Relaxed surfaces of AsY3S2 (P-3m1)

Miller indices refer to the conventional cell with roughly a = 4.0 Å, c = 9.8 Å. A slab's termination, or an adsorbate's site, needn't be the most stable one. Unless it was free, the lattice is the bulk crystal's, which may come from another functional.

A (01-12) slab (3 As, 6 S and 9 Y atoms), relaxed in RPBE:
18
Lattice="4.0258 0 0 0 12.0256 0 0 0 21.0411" pbc="T T F"
As 0 12.012 7.424
S 0 4.088 7.605
S 0 7.968 7.586
Y 2.013 2.011 7.773
Y 2.013 10.005 7.825
Y 2.013 6.041 7.946
As 2.013 2.022 10.521
Y 0 8.034 10.521
S 2.013 9.999 10.474
Y 0 11.988 10.476
Y 0 4.081 10.565
S 2.013 6.069 10.567
Y 2.013 10.028 13.095
Y 2.013 6.064 13.216
Y 2.013 2.032 13.269
S 0 11.98 13.436
S 0 8.101 13.455
As 0 4.056 13.617

A (01-12) slab with H added as an adsorbate (6 As, 1 H, 12 S and 18 Y atoms), relaxed in RPBE with the first 24 atoms held:
37
Lattice="8.0516 0 0 0 12.0256 0 0 0 21.0411" pbc="T T F"
As 0 12.012 6.174
As 4.026 12.012 6.174
S 0 7.968 6.336
S 4.026 7.968 6.336
S 0 4.088 6.355
S 4.026 4.088 6.355
Y 2.013 2.011 6.523
Y 6.039 2.011 6.523
Y 2.013 10.005 6.575
Y 6.039 10.005 6.575
Y 2.013 6.041 6.696
Y 6.039 6.041 6.696
S 2.013 9.999 9.224
S 6.039 9.999 9.224
Y 0 11.988 9.226
Y 4.026 11.988 9.226
As 2.013 2.022 9.271
As 6.039 2.022 9.271
Y 0 4.081 9.315
Y 4.026 4.081 9.315
S 2.013 6.069 9.317
S 6.039 6.069 9.317
Y 0 8.034 9.271
Y 4.026 8.034 9.271
Y 6.039 10.021 11.859
Y 2.013 2.031 12.031
Y 6.039 2.045 12.02
Y 6.039 6.048 11.965
Y 2.013 6.064 11.979
S 4.049 8.073 12.143
S 8.028 8.073 12.143
S 4.053 12.006 12.124
S 8.024 12.006 12.124
Y 2.013 10.027 12.182
As 0.007 4.053 12.359
As 4.019 4.053 12.359
H 2.013 10.032 14.19

A (01-12) slab with H added as an adsorbate (6 As, 1 H, 12 S and 18 Y atoms), relaxed in RPBE with the first 24 atoms held:
37
Lattice="8.0516 0 0 0 12.0256 0 0 0 21.0411" pbc="T T F"
As 0 12.012 6.174
As 4.026 12.012 6.174
S 0 7.968 6.336
S 4.026 7.968 6.336
S 0 4.088 6.355
S 4.026 4.088 6.355
Y 2.013 2.011 6.523
Y 6.039 2.011 6.523
Y 2.013 10.005 6.575
Y 6.039 10.005 6.575
Y 2.013 6.041 6.696
Y 6.039 6.041 6.696
S 2.013 9.999 9.224
S 6.039 9.999 9.224
Y 0 11.988 9.226
Y 4.026 11.988 9.226
As 2.013 2.022 9.271
As 6.039 2.022 9.271
Y 0 4.081 9.315
Y 4.026 4.081 9.315
S 2.013 6.069 9.317
S 6.039 6.069 9.317
Y 0 8.034 9.271
Y 4.026 8.034 9.271
Y 6.039 9.962 11.831
Y 6.039 2.07 12.005
Y 6.039 6.029 11.97
Y 2.013 6.062 11.974
Y 2.013 10.27 12.034
S 4.216 11.982 11.998
S 7.862 11.982 11.998
Y 2.013 1.833 12.146
S 0.032 8.112 12.207
S 3.994 8.112 12.207
As 0.033 4.033 12.364
As 3.994 4.032 12.364
H 2.013 11.942 13.476

A (01-12) slab with OH added as an adsorbate (6 As, 1 H, 1 O, 12 S and 18 Y atoms), relaxed in RPBE with the first 24 atoms held:
38
Lattice="8.0516 0 0 0 12.0256 0 0 0 21.0411" pbc="T T F"
As 0 12.012 6.174
As 4.026 12.012 6.174
S 0 7.968 6.336
S 4.026 7.968 6.336
S 0 4.088 6.355
S 4.026 4.088 6.355
Y 2.013 2.011 6.523
Y 6.039 2.011 6.523
Y 2.013 10.005 6.575
Y 6.039 10.005 6.575
Y 2.013 6.041 6.696
Y 6.039 6.041 6.696
S 2.013 9.999 9.224
S 6.039 9.999 9.224
Y 0 11.988 9.226
Y 4.026 11.988 9.226
As 2.013 2.022 9.271
As 6.039 2.022 9.271
Y 0 4.081 9.315
Y 4.026 4.081 9.315
S 2.013 6.069 9.317
S 6.039 6.069 9.317
Y 0 8.034 9.271
Y 4.026 8.034 9.271
Y 6.039 10.023 11.844
Y 2.013 2.041 12.021
Y 6.039 2.055 12.015
Y 6.039 6.041 11.958
Y 2.013 6.057 11.968
S 4.043 8.079 12.14
S 8.034 8.079 12.14
S 4.048 12.005 12.125
S 8.029 12.005 12.125
As 0.006 4.054 12.371
As 4.019 4.054 12.371
Y 2.013 10.037 12.423
O 2.013 10.039 14.435
H 2.013 10.051 15.396

A (01-12) slab with OH added as an adsorbate (6 As, 1 H, 1 O, 12 S and 18 Y atoms), relaxed in RPBE with the first 24 atoms held:
38
Lattice="8.0516 0 0 0 12.0256 0 0 0 21.0411" pbc="T T F"
As 0 12.012 6.174
As 4.026 12.012 6.174
S 0 7.968 6.336
S 4.026 7.968 6.336
S 0 4.088 6.355
S 4.026 4.088 6.355
Y 2.013 2.011 6.523
Y 6.039 2.011 6.523
Y 2.013 10.005 6.575
Y 6.039 10.005 6.575
Y 2.013 6.041 6.696
Y 6.039 6.041 6.696
S 2.013 9.999 9.224
S 6.039 9.999 9.224
Y 0 11.988 9.226
Y 4.026 11.988 9.226
As 2.013 2.022 9.271
As 6.039 2.022 9.271
Y 0 4.081 9.315
Y 4.026 4.081 9.315
S 2.013 6.069 9.317
S 6.039 6.069 9.317
Y 0 8.034 9.271
Y 4.026 8.034 9.271
Y 6.028 9.941 11.825
Y 6.037 2.087 12
Y 6.042 6.028 11.969
Y 2.011 6.065 11.972
S 4.235 11.984 11.972
S 7.821 11.975 11.981
Y 2.029 10.278 12.084
Y 2.032 1.837 12.18
S 0.037 8.117 12.216
S 3.985 8.111 12.21
As 0.039 4.029 12.375
As 3.993 4.037 12.37
O 2.054 11.924 13.725
H 1.228 11.926 14.238

A (01-12) slab (6 As, 12 S and 18 Y atoms), relaxed in RPBE with the first 24 atoms held:
36
Lattice="8.0516 0 0 0 12.0256 0 0 0 21.0411" pbc="T T F"
As 0 12.012 6.174
As 4.026 12.012 6.174
S 0 7.968 6.336
S 4.026 7.968 6.336
S 0 4.088 6.355
S 4.026 4.088 6.355
Y 2.013 2.011 6.523
Y 6.039 2.011 6.523
Y 2.013 10.005 6.575
Y 6.039 10.005 6.575
Y 2.013 6.041 6.696
Y 6.039 6.041 6.696
S 2.013 9.999 9.224
S 6.039 9.999 9.224
Y 0 11.988 9.226
Y 4.026 11.988 9.226
As 2.013 2.022 9.271
As 6.039 2.022 9.271
Y 0 4.081 9.315
Y 4.026 4.081 9.315
S 2.013 6.069 9.317
S 6.039 6.069 9.317
Y 0 8.034 9.271
Y 4.026 8.034 9.271
Y 2.013 10.032 11.846
Y 6.039 10.031 11.846
Y 2.013 2.036 12.019
Y 6.039 2.035 12.019
Y 2.013 6.064 11.965
Y 6.039 6.065 11.965
S 0 8.103 12.208
S 4.026 8.103 12.208
S 0 11.983 12.193
S 4.026 11.983 12.193
As 0 4.058 12.37
As 4.026 4.058 12.37
